Relaxed structures: Pm-3m HfRu(111) on Fm-3m Cu(111)

1 cell of HfRu(111) on 3 of Cu(111), with [1-10] along [1-21]; the film is strained by −4.0% and −4.0% in the plane and +4.6% along its normal. The learned potential PET-MAD placed the film on the substrate, for up to three pairs of terminations. DFT then relaxed up to 6 Å on each side of the interface, with the rest of the substrate held and the rest of the film rigid, and the same atoms of each slab alone.

The interface (18 Cu, 7 Hf and 7 Ru atoms), relaxed in r2SCAN+rVV10:
32
Lattice="0 4.3716 0 -3.7859 -2.1858 0 0 0 38.4" pbc="T T F"
Cu -3.785 0.724 6.928
Cu -1.261 0.724 6.928
Cu -2.523 2.909 6.928
Cu -2.524 1.452 8.955
Cu 0 1.452 8.955
Cu -1.262 3.638 8.955
Cu -2.519 0.002 10.988
Cu -3.781 2.188 10.988
Cu -1.257 2.188 10.988
Cu -2.519 -1.453 13.042
Cu -3.78 0.736 13.035
Cu -1.258 0.733 13.027
Cu -1.252 -0.719 15.077
Cu -2.52 1.459 15.078
Cu -0.005 1.464 15.075
Cu -2.543 -0.024 17.123
Cu -3.737 2.171 17.146
Cu -1.25 2.226 17.142
Ru -1.294 0.725 19.178
Hf -2.555 -1.458 19.762
Ru -0.029 2.911 20.971
Hf -1.292 0.725 21.814
Ru -2.552 -1.46 22.843
Hf -0.029 2.911 23.749
Ru -1.29 0.726 24.75
Hf -2.552 -1.46 25.722
Ru -0.026 2.911 26.692
Hf -1.288 0.725 27.68
Ru -2.548 -1.462 28.649
Hf -0.022 2.911 29.687
Ru -1.282 0.724 30.522
Hf -2.546 -1.46 31.524

The strained slab of Pm-3m HfRu(111) alone (7 Hf and 7 Ru atoms), relaxed in r2SCAN+rVV10:
14
Lattice="0 4.3716 0 -3.7859 -2.1858 0 0 0 25.6" pbc="T T F"
Ru -1.276 0.705 6.658
Hf -2.534 2.896 7.338
Ru -0.014 2.889 8.38
Hf -1.274 0.706 9.262
Ru -2.535 2.895 10.285
Hf -0.013 2.891 11.215
Ru -1.273 0.708 12.205
Hf -2.535 2.894 13.177
Ru -0.01 2.893 14.147
Hf -1.272 0.707 15.135
Ru -2.532 2.892 16.104
Hf -0.006 2.893 17.142
Ru -1.266 0.705 17.977
Hf -2.53 2.894 18.979

The interface (18 Cu, 7 Hf and 7 Ru atoms), relaxed in r2SCAN+rVV10:
32
Lattice="0 4.3716 0 -3.7859 -2.1858 0 0 0 38.4" pbc="T T F"
Cu -3.785 0.724 6.814
Cu -1.261 0.724 6.814
Cu -2.523 2.909 6.814
Cu -2.524 1.452 8.841
Cu 0 1.452 8.841
Cu -1.262 3.638 8.841
Cu -2.519 0.002 10.874
Cu -3.781 2.188 10.874
Cu -1.257 2.188 10.874
Cu -1.256 0.739 12.922
Cu -2.515 2.91 12.923
Cu -0.003 2.908 12.923
Cu -3.726 -0.758 14.972
Cu -1.267 -0.658 14.963
Cu -2.587 1.422 14.966
Cu -1.274 2.193 16.726
Cu -0.02 0.001 17.229
Cu -2.546 0.004 17.474
Hf -1.284 2.24 19.17
Ru -2.542 0.07 20.232
Hf -0.018 0.071 21.077
Ru -1.28 2.258 22.114
Hf -2.541 0.076 23.056
Ru -0.017 0.077 24.048
Hf -1.28 2.262 25.003
Ru -2.542 0.076 25.975
Hf -0.017 0.075 26.967
Ru -1.278 2.26 27.907
Hf -2.539 0.073 28.933
Ru -0.015 0.073 29.791
Hf -1.275 2.258 30.881
Ru -2.539 0.07 31.56

The strained slab of Pm-3m HfRu(111) alone (7 Hf and 7 Ru atoms), relaxed in r2SCAN+rVV10:
14
Lattice="0 4.3716 0 -3.7859 -2.1858 0 0 0 25.6" pbc="T T F"
Hf -1.304 2.248 6.657
Ru -2.565 0.063 7.665
Hf -0.042 0.063 8.47
Ru -1.303 2.25 9.512
Hf -2.565 0.064 10.463
Ru -0.04 0.066 11.47
Hf -1.303 2.251 12.421
Ru -2.565 0.065 13.393
Hf -0.04 0.064 14.386
Ru -1.301 2.249 15.325
Hf -2.562 0.063 16.352
Ru -0.038 0.062 17.209
Hf -1.299 2.247 18.299
Ru -2.563 0.059 18.978
